Computed properties of MgNiPt3S5O3 (Cm)

MgNiPt3S5O3 was built from CaNiPt3O8 (R-3m; itself a constructed crystal) by replacing 62.5% of the O by S in an ordered pattern, then replacing Ca by Mg.

Our DFT code relaxed the cell in r2SCAN, with our DFT code's soft PAW datasets, plane waves to 500 eV, Gaussian smearing of 0.1 eV. A copy was also relaxed with PBEsol (Quantum ESPRESSO) and the machine-learned potential PET-OMat-S.

Computing times, on virtual CPUs of a shared AMD EPYC server
Method | k-points | One run
r2SCAN (our DFT code) | 6×6×6 | 3.4 min on 1 CPU
r2SCAN (VASP) | 6×6×6 | not given
PBEsol (Quantum ESPRESSO) | 6×6×6 | not given
r2SCAN+rVV10 (our DFT code) | 6×6×6 | 2.3 min on 1 CPU
HSE06 (our DFT code) | 4×3×4 | 2.1 min on 2 CPUs
HISS (our DFT code) | 4×3×4 | 2 min on 2 CPUs
PET-OMat-S | n/a | under 1 s on 1 CPU
PBEsol+DMFT (w2dynamics) | 6×6×6 | not given
One run is the wall time to compute the 13-atom cell from scratch, at fixed geometry with those k-points, plus any analysis of its bands, orbitals and charges, which differs between methods. DMFT's k-points and times are for primitive cells, which can have fewer atoms, and one run covers its bands and all the iterations of its loop.

The properties listed below are for a state with no moment on Ni. The formation energy's elemental references include the S8 molecule. The density of states is a broadened average over interpolated bands, and can be 20% or more from the value at the Fermi level itself.

The crystal is monoclinic (Cm). Its primitive cell in POSCAR format:
MgNiPt3S5O3
1.0
2.9518 2.1452 5.715
-3.6022 2.0798 6.0823
-0.3819 -3.6289 5.715
O S Mg Ni Pt
3 5 1 1 3
Direct
0.2279 0.1885 0.2279
0.7812 0.8036 0.7812
0.7394 0.2002 0.7394
0.2592 0.779 0.2592
0.2395 0.285 0.7382
0.7724 0.708 0.2694
0.7382 0.285 0.2395
0.2694 0.708 0.7724
0.951 0.0592 0.951
0.5096 0.4947 0.5096
0.0005 0.9965 0.5064
0.5064 0.9965 0.0005
0.0052 0.4957 0.0052

Property | Method and value
Formation energy (eV/atom) | r2SCAN gives −0.632, PBEsol gives −0.579
Volume per atom (Å³) | r2SCAN gives 16.82, PBEsol gives 16.56, PET-OMat-S gives 17.43
Bulk modulus (GPa) | PET-OMat-S gives 62
Density of states within 0.4 eV of E_F (states/eV per atom) | r2SCAN gives 0.39, PBEsol gives 0.39

It has no band gap in r2SCAN, and the states at the Fermi level are mainly Ni d and S p. Dynamical mean-field theory (PBEsol+DMFT in w2dynamics; U = 8.9 eV and J = 0.93 eV on Ni d; a static U of 8 eV on O p and 3 eV on S p) describes the paramagnet at 600 K. Such results depend on U and J, and a gap is typically 0.6 eV off. The paramagnet is an insulator, whose states are 26% Ni d just below the gap and 1% just above. It has a gap of about 0.5 eV and unscreened d moments of up to 1.7 μB.

At 0 K, PET-OMat-S finds no imaginary vibration in a supercell of 52 atoms.